Relaxed structures: Fm-3m MgO(100) on I-42d AgGaS2(101)

4 cells of MgO(100) on 1 of AgGaS2(101), with [01-1] along [010]; the film is strained by −0.3% and −3.1% in the plane and +1.2% along its normal. The learned potential PET-MAD placed the film on the substrate, for up to three pairs of terminations. DFT then relaxed up to 6 Å on each side of the interface, with the rest of the substrate held and the rest of the film rigid, and the same atoms of each slab alone.

The interface (10 Ag, 10 Ga, 36 Mg, 36 O and 20 S atoms), relaxed in r2SCAN+rVV10:
112
Lattice="5.7346 0 0 2.8673 5.9002 0 0 0 56" pbc="T T F"
S 6.604 5.686 6.559
Ag 2.686 4.28 7.019
Ag 5.454 1.109 7.803
S 4.417 3.369 8.333
Ga 5.815 5.209 8.596
S 1.679 1.091 9.323
Ga 2.863 2.936 9.976
S 7.161 4.65 10.393
Ag 5.754 0.664 11.198
S 4.084 2.476 11.84
Ag 5.735 4.3 12.467
S 1.434 0.329 13.283
Ga 2.867 2.046 13.72
S 7.386 3.87 14.346
Ga 2.867 5.693 14.973
S 4.301 1.511 15.409
Ag 5.735 3.44 16.226
S 4.084 5.263 16.852
Ag 2.867 1.186 17.479
S 7.168 3.115 18.295
Ga 2.867 4.833 18.732
S 4.518 0.756 19.358
Ga 5.735 2.58 19.985
S 4.301 4.298 20.421
Ag 2.867 0.326 21.238
S 1.216 2.15 21.864
Ag 2.867 3.973 22.491
S 4.301 0.002 23.307
Ga 5.735 1.72 23.744
S 4.518 3.543 24.37
Ga 5.735 5.367 24.997
S 1.475 1.212 25.439
Ag 3.009 3.107 26.401
S 6.938 4.882 26.834
Ag 5.95 0.585 27.521
S 4.495 2.519 28.409
Ga 5.75 4.397 28.715
S 1.689 0.259 29.601
Ga 2.89 2.147 29.983
S 7.532 4.106 30.022
O 3.229 2.003 31.925
Mg 1.696 0.479 32.379
Mg 7.418 3.54 32.446
Mg 4.633 0.484 32.455
O 6.041 1.997 32.532
Mg 4.632 3.511 32.5
O 3.178 4.93 32.607
O 6.011 4.998 32.605
O 4.58 0.559 34.639
Mg 6.04 1.999 34.606
O 4.582 3.449 34.641
O 1.748 3.458 34.636
Mg 3.169 4.963 34.626
Mg 6.027 4.966 34.628
O 1.749 0.56 34.656
Mg 3.159 2.003 34.768
Mg 1.724 0.53 36.776
Mg 4.605 0.53 36.774
O 3.165 2.008 36.804
O 6.031 2.007 36.781
Mg 1.724 3.485 36.773
Mg 4.606 3.483 36.774
O 3.164 4.956 36.768
O 6.032 4.957 36.769
O 1.731 0.532 38.901
O 4.598 0.532 38.901
Mg 3.165 2.007 38.901
Mg 6.032 2.007 38.901
O 1.731 3.482 38.901
O 4.598 3.482 38.901
Mg 3.165 4.957 38.901
Mg 6.032 4.957 38.901
Mg 1.731 0.532 41.018
Mg 4.598 0.532 41.018
O 3.165 2.007 41.018
O 6.032 2.007 41.018
Mg 1.731 3.482 41.018
Mg 4.598 3.482 41.018
O 3.165 4.957 41.018
O 6.032 4.957 41.018
O 1.731 0.532 43.135
O 4.598 0.532 43.135
Mg 3.165 2.007 43.135
Mg 6.032 2.007 43.135
O 1.731 3.482 43.135
O 4.598 3.482 43.135
Mg 3.165 4.957 43.135
Mg 6.032 4.957 43.135
O 3.163 2.007 45.235
O 6.03 2.007 45.235
O 3.163 4.957 45.235
O 6.03 4.957 45.235
Mg 1.729 0.532 45.254
Mg 4.597 0.532 45.254
Mg 1.729 3.482 45.254
Mg 4.597 3.482 45.254
O 1.728 0.531 47.348
O 4.595 0.531 47.348
O 1.728 3.482 47.348
O 4.595 3.482 47.348
Mg 3.162 2.007 47.367
Mg 6.029 2.007 47.367
Mg 3.162 4.957 47.367
Mg 6.029 4.957 47.367
Mg 1.728 0.531 49.476
Mg 4.595 0.531 49.476
O 3.162 2.007 49.488
O 6.029 2.007 49.488
Mg 1.728 3.482 49.476
Mg 4.595 3.482 49.476
O 3.162 4.957 49.488
O 6.029 4.957 49.488

The strained slab of Fm-3m MgO(100) alone (36 Mg and 36 O atoms), relaxed in r2SCAN+rVV10:
72
Lattice="5.7346 0 0 2.8673 5.9002 0 0 0 30.24" pbc="T T F"
O 3.153 2.004 6.613
O 6.02 2.004 6.613
O 3.153 4.955 6.613
O 6.02 4.955 6.613
Mg 1.719 0.529 6.652
Mg 4.587 0.529 6.652
Mg 1.719 3.479 6.652
Mg 4.587 3.479 6.652
O 1.719 0.529 8.761
O 4.587 0.529 8.761
Mg 3.153 2.004 8.755
Mg 6.02 2.004 8.755
O 1.719 3.479 8.761
O 4.587 3.479 8.761
Mg 3.153 4.955 8.755
Mg 6.02 4.955 8.755
Mg 1.72 0.529 10.881
Mg 4.587 0.529 10.881
O 3.153 2.004 10.881
O 6.021 2.004 10.881
Mg 1.72 3.479 10.881
Mg 4.587 3.479 10.881
O 3.153 4.955 10.881
O 6.021 4.955 10.881
O 1.72 0.529 13.003
O 4.587 0.529 13.003
Mg 3.153 2.004 13.003
Mg 6.021 2.004 13.003
O 1.72 3.479 13.003
O 4.587 3.479 13.003
Mg 3.153 4.955 13.003
Mg 6.021 4.955 13.003
Mg 1.72 0.529 15.12
Mg 4.587 0.529 15.12
O 3.153 2.004 15.12
O 6.021 2.004 15.12
Mg 1.72 3.479 15.12
Mg 4.587 3.479 15.12
O 3.153 4.955 15.12
O 6.021 4.955 15.12
O 1.72 0.529 17.237
O 4.587 0.529 17.237
Mg 3.153 2.004 17.237
Mg 6.021 2.004 17.237
O 1.72 3.479 17.237
O 4.587 3.479 17.237
Mg 3.153 4.955 17.237
Mg 6.021 4.955 17.237
O 3.152 2.004 19.338
O 6.019 2.004 19.338
O 3.152 4.954 19.338
O 6.019 4.954 19.338
Mg 1.718 0.529 19.357
Mg 4.586 0.529 19.357
Mg 1.718 3.479 19.357
Mg 4.586 3.479 19.357
O 1.717 0.529 21.451
O 4.584 0.529 21.451
Mg 3.151 2.004 21.47
Mg 6.018 2.004 21.47
O 1.717 3.479 21.451
O 4.584 3.479 21.451
Mg 3.151 4.954 21.47
Mg 6.018 4.954 21.47
Mg 1.717 0.529 23.578
Mg 4.584 0.529 23.578
O 3.151 2.004 23.591
O 6.018 2.004 23.591
Mg 1.717 3.479 23.578
Mg 4.584 3.479 23.578
O 3.151 4.954 23.591
O 6.018 4.954 23.591

The interface (10 Ag, 10 Ga, 36 Mg, 36 O and 20 S atoms), relaxed in r2SCAN+rVV10:
112
Lattice="5.7346 0 0 2.8673 5.9002 0 0 0 57.6" pbc="T T F"
S 4.384 3.413 7.167
S 1.589 1.16 7.963
Ga 5.394 5.062 8.178
Ga 2.873 2.864 8.733
S 7.289 4.713 9.293
Ag 5.861 0.816 10.002
S 4.058 2.475 10.672
Ag 5.728 4.291 11.266
S 1.434 0.329 12.12
Ga 2.867 2.046 12.557
S 7.386 3.87 13.183
Ga 2.867 5.693 13.81
S 4.301 1.511 14.247
Ag 5.735 3.44 15.063
S 4.084 5.263 15.689
Ag 2.867 1.186 16.316
S 7.168 3.115 17.132
Ga 2.867 4.833 17.569
S 4.518 0.756 18.195
Ga 5.735 2.58 18.822
S 4.301 4.298 19.259
Ag 2.867 0.326 20.075
S 1.216 2.15 20.701
Ag 2.867 3.973 21.328
S 4.301 0.002 22.144
Ga 5.735 1.72 22.581
S 4.518 3.543 23.207
Ga 5.735 5.367 23.834
S 1.434 1.184 24.27
Ag 2.867 3.113 25.087
S 6.951 4.937 25.713
Ag 5.696 0.883 26.326
S 4.296 2.83 27.157
Ga 5.749 4.511 27.604
S 1.685 0.475 28.146
Ga 2.906 2.283 28.88
S 7.209 4.037 29.31
Ag 5.588 0.4 29.723
S 3.786 1.629 30.803
Ag 5.688 3.191 30.994
O 5.501 3.335 33.403
O 5.494 0.383 33.509
Mg 1.209 1.832 33.539
Mg 4.027 1.839 33.453
O 2.611 3.34 33.535
Mg 4.04 4.811 33.537
Mg 6.934 4.824 33.531
O 2.608 0.353 33.558
Mg 2.623 0.378 35.638
Mg 5.484 0.38 35.632
O 1.179 1.858 35.644
O 4.061 1.859 35.633
Mg 2.622 3.325 35.632
O 4.057 4.794 35.647
O 6.917 4.796 35.647
Mg 5.486 3.325 35.65
O 2.62 0.378 37.763
O 5.487 0.377 37.763
Mg 1.187 1.852 37.763
Mg 4.054 1.852 37.761
O 2.62 3.326 37.766
O 5.487 3.327 37.768
Mg 4.053 4.802 37.761
Mg 6.922 4.801 37.762
Mg 2.62 0.377 39.886
Mg 5.488 0.377 39.886
O 1.187 1.852 39.886
O 4.054 1.852 39.886
Mg 2.62 3.327 39.886
Mg 5.488 3.327 39.886
O 4.054 4.802 39.886
O 6.921 4.802 39.886
O 2.62 0.377 42.003
O 5.488 0.377 42.003
Mg 1.187 1.852 42.003
Mg 4.054 1.852 42.003
O 2.62 3.327 42.003
O 5.488 3.327 42.003
Mg 4.054 4.802 42.003
Mg 6.921 4.802 42.003
Mg 2.62 0.377 44.12
Mg 5.488 0.377 44.12
O 1.187 1.852 44.12
O 4.054 1.852 44.12
Mg 2.62 3.327 44.12
Mg 5.488 3.327 44.12
O 4.054 4.802 44.12
O 6.921 4.802 44.12
O 2.619 0.376 46.22
O 5.486 0.376 46.22
Mg 1.185 1.851 46.24
Mg 4.052 1.851 46.24
O 2.619 3.327 46.22
O 5.486 3.327 46.22
Mg 4.052 4.801 46.24
Mg 6.92 4.801 46.24
O 1.184 1.851 48.333
O 4.051 1.851 48.333
O 4.051 4.801 48.333
O 6.918 4.801 48.333
Mg 2.618 0.376 48.352
Mg 5.485 0.376 48.352
Mg 2.618 3.326 48.352
Mg 5.485 3.326 48.352
O 2.618 0.376 50.473
O 5.485 0.376 50.473
Mg 1.184 1.851 50.461
Mg 4.051 1.851 50.461
O 2.618 3.326 50.473
O 5.485 3.326 50.473
Mg 4.051 4.801 50.461
Mg 6.918 4.801 50.461
